Relaxed structures: F-43m AlSb(110) on F-43m ScNiBi(110)

1 cell of AlSb(110) on 1 of ScNiBi(110), with [1-10] along [1-10]; the film is strained by +0.5% and +0.5% in the plane and −0.2% along its normal. The learned potential PET-MAD placed the film on the substrate, for up to three pairs of terminations. DFT then relaxed up to 6 Å on each side of the interface, with the rest of the substrate held and the rest of the film rigid, and the same atoms of each slab alone.

The interface (11 Al, 11 Bi, 11 Ni, 11 Sb and 11 Sc atoms), relaxed in r2SCAN+rVV10:
55
Lattice="4.3807 0 0 0 6.1952 0 0 0 60.48" pbc="T T F"
Bi 0.001 3.163 7.136
Sc 4.378 0.108 7.442
Ni 2.191 1.647 7.513
Sc 2.192 3.093 9.46
Ni 0 4.637 9.503
Bi 2.188 6.178 9.54
Sc 0 0.001 11.706
Ni 2.192 1.552 11.711
Bi 0 3.099 11.693
Bi 2.19 0 13.877
Sc 2.19 3.098 13.877
Ni 0 4.646 13.877
Sc 0 0 16.067
Ni 2.19 1.549 16.067
Bi 0 3.098 16.067
Bi 2.19 0 18.257
Sc 2.19 3.098 18.257
Ni 0 4.646 18.257
Sc 0 0 20.448
Ni 2.19 1.549 20.448
Bi 0 3.098 20.448
Bi 2.19 0 22.638
Sc 2.19 3.098 22.638
Ni 0 4.646 22.638
Sc 4.38 0.007 24.808
Ni 2.19 1.552 24.819
Bi 4.38 3.101 24.828
Sc 2.189 3.096 27.031
Ni 4.379 4.658 27.016
Bi 2.189 6.188 26.969
Sc 4.379 0.047 29.107
Ni 2.188 1.498 29.147
Bi 4.379 3.083 29.222
Sb 2.187 0.11 31.304
Al 4.377 4.623 31.541
Al 2.184 1.54 33.551
Sb 4.375 3.07 33.655
Sb 2.183 0.011 35.751
Al 4.373 4.671 35.789
Al 2.184 1.555 37.94
Sb 4.372 3.098 37.941
Sb 2.182 0.001 40.115
Al 4.375 4.653 40.115
Al 2.184 1.555 42.29
Sb 4.372 3.098 42.29
Sb 2.182 0.001 44.465
Al 4.375 4.653 44.465
Al 2.184 1.555 46.64
Sb 4.372 3.098 46.64
Sb 2.187 0.024 48.832
Al 4.378 4.67 48.794
Sb 4.378 3.073 50.948
Al 2.189 1.524 51.077
Al 4.373 5.125 52.603
Sb 2.182 0.184 53.393

The strained slab of F-43m AlSb(110) alone (11 Al and 11 Sb atoms), relaxed in r2SCAN+rVV10:
22
Lattice="4.3807 0 0 0 6.1952 0 0 0 35.84" pbc="T T F"
Sb 2.176 0.201 6.819
Al 4.364 5.148 7.62
Al 2.183 1.541 9.136
Sb 4.373 3.089 9.264
Sb 2.181 0.038 11.377
Al 4.37 4.685 11.417
Al 2.182 1.567 13.569
Sb 4.37 3.111 13.569
Sb 2.179 0.013 15.744
Al 4.372 4.665 15.744
Al 2.182 1.567 17.919
Sb 4.37 3.111 17.919
Sb 2.179 0.013 20.094
Al 4.372 4.665 20.093
Al 2.182 1.567 22.268
Sb 4.37 3.111 22.269
Al 4.375 4.682 24.422
Sb 2.184 0.036 24.461
Sb 4.375 3.085 26.577
Al 2.187 1.536 26.705
Al 4.37 5.137 28.231
Sb 2.18 0.197 29.021
